Relaxed structures from a DFT study of CHCHCC adsorbed on Si-terminated PtSi(011) (axes b < a < c)

They can include metastable forms and reference structures, such as a clean host or a free molecule. Learned potentials proposed many of the starting structures, and made any amorphous part.

A slab (C4H2Pt48Si48), relaxed in rev-vdW-DF2 with the first 48 atoms held:
102
Lattice="13.2958 0 0 -5.9615 11.8844 0 0 0 25" pbc="T T F"
Si 6.135 1.099 6
Si 12.101 1.52 6
Si 1.321 4.07 6
Si 7.286 4.491 6
Si -3.494 7.041 6
Si 2.472 7.462 6
Si 4.988 10.012 6
Si -2.342 10.433 6
Pt 3.877 0.831 6.859
Pt 8.06 2.352 6.859
Pt -0.938 3.802 6.859
Pt 3.245 5.323 6.859
Pt 7.544 6.773 6.859
Pt -1.569 8.294 6.859
Pt 2.729 9.744 6.859
Pt 6.912 11.265 6.859
Pt 10.164 0.376 7.21
Pt 1.167 1.826 7.21
Pt 5.35 3.347 7.21
Pt 9.648 4.797 7.21
Pt 0.535 6.318 7.21
Pt 4.834 7.768 7.21
Pt -4.279 9.289 7.21
Pt 0.019 10.739 7.21
Si 7.906 0.108 8.069
Si 10.422 2.658 8.069
Si 3.091 3.079 8.069
Si 5.607 5.629 8.069
Si -1.723 6.051 8.069
Si 0.793 8.601 8.069
Si 6.758 9.022 8.069
Si -4.021 11.572 8.069
Si 4.608 0.151 9.099
Si 7.124 2.701 9.099
Si -0.206 3.122 9.099
Si 2.31 5.672 9.099
Si 8.275 6.093 9.099
Si -2.505 8.643 9.099
Si 3.461 9.065 9.099
Si 5.977 11.615 9.099
Pt 0.567 0.984 9.958
Pt 4.866 2.433 9.958
Pt 9.049 3.955 9.958
Pt 0.051 5.405 9.958
Pt 4.234 6.926 9.958
Pt 8.533 8.376 9.958
Pt -0.58 9.897 9.958
Pt 3.719 11.347 9.958
Pt 6.942 0.481 10.264
Pt 11.176 1.966 10.271
Pt 2.137 3.444 10.264
Pt 6.358 4.939 10.266
Pt -2.676 6.415 10.267
Pt 1.551 7.9 10.263
Pt 5.806 9.383 10.257
Pt -3.269 10.88 10.26
Si 2.843 1.299 11.12
Si 8.938 1.654 11.111
Si -1.969 4.272 11.122
Si 4.125 4.61 11.12
Si 6.509 7.241 11.116
Si -0.68 7.576 11.107
Si 1.71 10.212 11.065
Si 7.794 10.553 11.12
Si -0.44 1.226 12.289
Si 5.537 1.633 12.282
Si 8.047 4.2 12.287
Si 0.703 4.623 12.299
Si 3.215 7.155 12.277
Si 9.183 7.592 12.281
Si -1.591 10.131 12.308
Si 4.389 10.554 12.287
Pt 1.541 2.434 13.041
Pt 5.716 3.944 13.037
Pt 10.017 5.41 13.039
Pt 5.201 8.365 13.033
Pt 0.397 11.312 13.012
Pt 10.52 0.97 13.07
Pt 0.887 6.924 13.103
Pt 2.427 9.34 13.133
Pt -3.913 9.897 13.053
Pt 3.577 0.429 13.201
Pt 7.838 1.915 13.2
Pt -1.252 3.39 13.202
Pt 3.01 4.878 13.199
Pt 7.233 6.364 13.197
Pt -1.796 7.841 13.177
Pt 6.685 10.816 13.203
Si 2.651 11.649 14.09
Si 1.293 0.178 14.16
Si 3.813 2.722 14.156
Si 9.764 3.154 14.164
Si -1.012 5.686 14.152
Si 4.955 6.11 14.159
Si 7.463 8.655 14.16
Si 0.171 9.084 14.163
C 2.523 11.196 15.829
C -0.111 9.105 16.011
H -0.944 8.495 16.377
C 1.714 10.559 16.512
C 0.653 9.75 16.942
H 0.442 9.648 18.011

A slab (C4H2Pt48Si48), relaxed in rev-vdW-DF2 with the first 48 atoms held:
102
Lattice="13.2958 0 0 -5.9615 11.8844 0 0 0 25" pbc="T T F"
Si 6.135 1.099 6
Si 12.101 1.52 6
Si 1.321 4.07 6
Si 7.286 4.491 6
Si -3.494 7.041 6
Si 2.472 7.462 6
Si 4.988 10.012 6
Si -2.342 10.433 6
Pt 3.877 0.831 6.859
Pt 8.06 2.352 6.859
Pt -0.938 3.802 6.859
Pt 3.245 5.323 6.859
Pt 7.544 6.773 6.859
Pt -1.569 8.294 6.859
Pt 2.729 9.744 6.859
Pt 6.912 11.265 6.859
Pt 10.164 0.376 7.21
Pt 1.167 1.826 7.21
Pt 5.35 3.347 7.21
Pt 9.648 4.797 7.21
Pt 0.535 6.318 7.21
Pt 4.834 7.768 7.21
Pt -4.279 9.289 7.21
Pt 0.019 10.739 7.21
Si 7.906 0.108 8.069
Si 10.422 2.658 8.069
Si 3.091 3.079 8.069
Si 5.607 5.629 8.069
Si -1.723 6.051 8.069
Si 0.793 8.601 8.069
Si 6.758 9.022 8.069
Si -4.021 11.572 8.069
Si 4.608 0.151 9.099
Si 7.124 2.701 9.099
Si -0.206 3.122 9.099
Si 2.31 5.672 9.099
Si 8.275 6.093 9.099
Si -2.505 8.643 9.099
Si 3.461 9.065 9.099
Si 5.977 11.615 9.099
Pt 0.567 0.984 9.958
Pt 4.866 2.433 9.958
Pt 9.049 3.955 9.958
Pt 0.051 5.405 9.958
Pt 4.234 6.926 9.958
Pt 8.533 8.376 9.958
Pt -0.58 9.897 9.958
Pt 3.719 11.347 9.958
Pt 6.967 0.481 10.233
Pt -3.286 10.859 10.222
Pt 11.182 1.969 10.261
Pt 2.136 3.455 10.292
Pt 6.346 4.941 10.285
Pt -2.673 6.416 10.267
Pt 1.551 7.9 10.282
Pt 5.798 9.388 10.257
Si 2.835 1.284 11.084
Si 8.951 1.645 11.119
Si -1.963 4.271 11.123
Si 4.107 4.636 11.15
Si 6.505 7.25 11.12
Si -0.677 7.567 11.133
Si 1.728 10.206 11.102
Si 7.784 10.557 11.115
Si 5.538 1.67 12.231
Si -0.424 1.256 12.291
Si 8.041 4.204 12.283
Si 0.739 4.655 12.313
Si 3.194 7.185 12.309
Si 9.186 7.588 12.282
Si -1.603 10.144 12.266
Si 4.366 10.58 12.302
Pt 0.42 11.37 12.911
Pt 10.542 1.008 13.048
Pt 10.022 5.411 13.034
Pt 5.196 8.389 13.033
Pt -3.936 9.899 13.017
Pt 3.549 0.433 13.146
Pt 1.552 2.451 13.112
Pt 5.707 3.938 13.096
Pt 7.838 1.92 13.195
Pt -1.221 3.425 13.211
Pt 7.23 6.362 13.195
Pt 0.872 6.958 13.156
Pt -1.806 7.869 13.205
Pt 2.422 9.372 13.237
Pt 6.672 10.832 13.191
Pt 3.042 4.922 13.285
Si 3.827 2.723 14.138
Si 0.109 9.24 14.122
Si 1.252 0.189 14.155
Si 9.784 3.158 14.167
Si -1.015 5.716 14.166
Si 4.973 6.164 14.181
Si 7.459 8.667 14.162
Si 2.642 11.657 14.161
C 4.309 1.382 15.324
C 4.676 0.237 15.681
C -0.453 9.728 15.84
C -0.984 10.897 16.319
H -0.383 8.925 16.584
H -1.272 10.905 17.38
